Relaxed structures: Sr2AsCl

One point defect at a time was put into Sr2AsCl: As-on-Cl antisite; As interstitial; Li interstitial. The perfect cell has 28 atoms. Its lattice was held, and the atoms relaxed.

Sr2AsCl (R-3m), relaxed in r2SCAN+rVV10:
{"group": "R-3m", "cell": {"a": 4.494, "c": 21.008}, "sites": [["As", "3a", 0, 0, 0], ["Cl", "3b", 0, 0, 0.5], ["Sr", "6c", 0, 0, 0.2579]]}

A neutral As-on-Cl antisite in Sr2AsCl (R-3m), 28-atom cell, spin-polarized, relaxed in r2SCAN:
{"group": "R-3", "cell": {"a": 11.94, "c": 21.291}, "sites": [["As", "3a", 0, 0, 0], ["As", "3b", 0, 0, 0.5], ["As", "18f", 0.0469, 0.8075, 0.668], ["Cl", "18f", 0.0425, 0.8121, 0.1666], ["Sr", "6c", 0, 0, 0.2577], ["Sr", "18f", 0.0468, 0.8098, 0.9242], ["Sr", "18f", 0.0469, 0.8125, 0.4117]]}

A neutral As-on-Cl antisite in Sr2AsCl (R-3m), 28-atom cell, spin-polarized, relaxed in PBEsol:
{"group": "R-3", "cell": {"a": 11.792, "c": 20.994}, "sites": [["As", "3a", 0, 0, 0], ["As", "3b", 0, 0, 0.5], ["As", "18f", 0.046, 0.2398, 0.1684], ["Cl", "18f", 0.0433, 0.2312, 0.6666], ["Sr", "6c", 0, 0, 0.2431], ["Sr", "18f", 0.046, 0.2332, 0.9127], ["Sr", "18f", 0.0468, 0.2372, 0.4231]]}

A neutral As-on-Cl antisite in Sr2AsCl (R-3m), 28-atom cell, spin-polarized, relaxed in r2SCAN+rVV10:
{"group": "R-3", "cell": {"a": 11.89, "c": 21.008}, "sites": [["As", "3a", 0, 0, 0], ["As", "3b", 0, 0, 0.5], ["As", "18f", 0.0473, 0.2394, 0.168], ["Cl", "18f", 0.0432, 0.2314, 0.6667], ["Sr", "6c", 0, 0, 0.243], ["Sr", "18f", 0.0464, 0.2371, 0.4233], ["Sr", "18f", 0.0472, 0.2352, 0.9123]]}

A neutral As interstitial in Sr2AsCl (R-3m), 28-atom cell, spin-polarized, relaxed in r2SCAN:
{"group": "R3", "cell": {"a": 11.94, "c": 21.291}, "sites": [["As", "3a", 0, 0, 0.4622], ["As", "3a", 0, 0, 0.5726], ["As", "9b", 0.0481, 0.8114, 0.2438], ["As", "9b", 0.1444, 0.4319, 0.567], ["Cl", "3a", 0, 0, 0.0726], ["Cl", "9b", 0.0456, 0.8138, 0.7346], ["Cl", "9b", 0.102, 0.3665, 0.0657], ["Sr", "3a", 0, 0, 0.3203], ["Sr", "3a", 0, 0, 0.8257], ["Sr", "9b", 0.0454, 0.8141, 0.9788], ["Sr", "9b", 0.0466, 0.7848, 0.4942], ["Sr", "9b", 0.1298, 0.4221, 0.313], ["Sr", "9b", 0.1473, 0.4343, 0.8326]]}

A neutral As interstitial in Sr2AsCl (R-3m), 28-atom cell, spin-polarized, relaxed in PBEsol:
{"group": "R3", "cell": {"a": 11.792, "c": 20.994}, "sites": [["As", "3a", 0, 0, 0.7129], ["As", "3a", 0, 0, 0.8248], ["As", "9b", 0.0451, 0.2343, 0.3849], ["As", "9b", 0.1446, 0.7149, 0.7089], ["Cl", "3a", 0, 0, 0.213], ["Cl", "9b", 0.0363, 0.437, 0.5532], ["Cl", "9b", 0.1474, 0.7126, 0.2178], ["Sr", "3a", 0, 0, 0.4604], ["Sr", "3a", 0, 0, 0.9655], ["Sr", "9b", 0.0414, 0.2442, 0.6387], ["Sr", "9b", 0.0465, 0.2326, 0.1208], ["Sr", "9b", 0.1187, 0.7141, 0.4588], ["Sr", "9b", 0.1467, 0.7118, 0.9725]]}

A neutral As interstitial in Sr2AsCl (R-3m), 28-atom cell, spin-polarized, relaxed in r2SCAN+rVV10:
{"group": "R3", "cell": {"a": 11.89, "c": 21.008}, "sites": [["As", "3a", 0, 0, 0.7113], ["As", "3a", 0, 0, 0.8228], ["As", "9b", 0.0456, 0.2348, 0.3857], ["As", "9b", 0.1449, 0.715, 0.7086], ["Cl", "3a", 0, 0, 0.2134], ["Cl", "9b", 0.0363, 0.4389, 0.553], ["Cl", "9b", 0.1476, 0.7147, 0.2179], ["Sr", "3a", 0, 0, 0.461], ["Sr", "3a", 0, 0, 0.9649], ["Sr", "9b", 0.0413, 0.245, 0.6386], ["Sr", "9b", 0.0468, 0.2324, 0.1207], ["Sr", "9b", 0.1177, 0.7127, 0.4592], ["Sr", "9b", 0.1469, 0.7113, 0.9731]]}

A neutral Li interstitial in Sr2AsCl (R-3m), 28-atom cell, relaxed in r2SCAN:
{"group": "R3", "cell": {"a": 11.94, "c": 21.291}, "sites": [["As", "3a", 0, 0, 0.1381], ["As", "9b", 0.0552, 0.8165, 0.7993], ["As", "9b", 0.1532, 0.4419, 0.1393], ["Cl", "3a", 0, 0, 0.6311], ["Cl", "9b", 0.0419, 0.8064, 0.3021], ["Cl", "9b", 0.1446, 0.4328, 0.6365], ["Li", "3a", 0, 0, 0.5156], ["Sr", "3a", 0, 0, 0.3827], ["Sr", "3a", 0, 0, 0.8757], ["Sr", "9b", 0.0502, 0.8121, 0.0626], ["Sr", "9b", 0.0529, 0.7904, 0.547], ["Sr", "9b", 0.1367, 0.4268, 0.8768], ["Sr", "9b", 0.1439, 0.423, 0.3931]]}

A neutral Li interstitial in Sr2AsCl (R-3m), 28-atom cell, relaxed in PBEsol:
{"group": "R3", "cell": {"a": 11.792, "c": 20.994}, "sites": [["As", "3a", 0, 0, 0.4233], ["As", "9b", 0.0446, 0.2249, 0.089], ["As", "9b", 0.1502, 0.7222, 0.4291], ["Cl", "3a", 0, 0, 0.9299], ["Cl", "9b", 0.0451, 0.2337, 0.5917], ["Cl", "9b", 0.1397, 0.7084, 0.9262], ["Li", "3a", 0, 0, 0.0452], ["Sr", "3a", 0, 0, 0.1794], ["Sr", "3a", 0, 0, 0.6851], ["Sr", "9b", 0.0432, 0.24, 0.3506], ["Sr", "9b", 0.0545, 0.2439, 0.8361], ["Sr", "9b", 0.1235, 0.7197, 0.6807], ["Sr", "9b", 0.1456, 0.717, 0.1663]]}

A neutral Li interstitial in Sr2AsCl (R-3m), 28-atom cell, relaxed in r2SCAN+rVV10:
{"group": "R3", "cell": {"a": 11.89, "c": 21.008}, "sites": [["As", "3a", 0, 0, 0.4232], ["As", "9b", 0.0446, 0.2249, 0.0889], ["As", "9b", 0.1497, 0.7217, 0.4291], ["Cl", "3a", 0, 0, 0.9298], ["Cl", "9b", 0.0449, 0.2335, 0.5916], ["Cl", "9b", 0.1395, 0.7084, 0.9263], ["Li", "3a", 0, 0, 0.0459], ["Sr", "3a", 0, 0, 0.1798], ["Sr", "3a", 0, 0, 0.6851], ["Sr", "9b", 0.0435, 0.2401, 0.3505], ["Sr", "9b", 0.0541, 0.2436, 0.8362], ["Sr", "9b", 0.1241, 0.7197, 0.6805], ["Sr", "9b", 0.1455, 0.717, 0.1664]]}
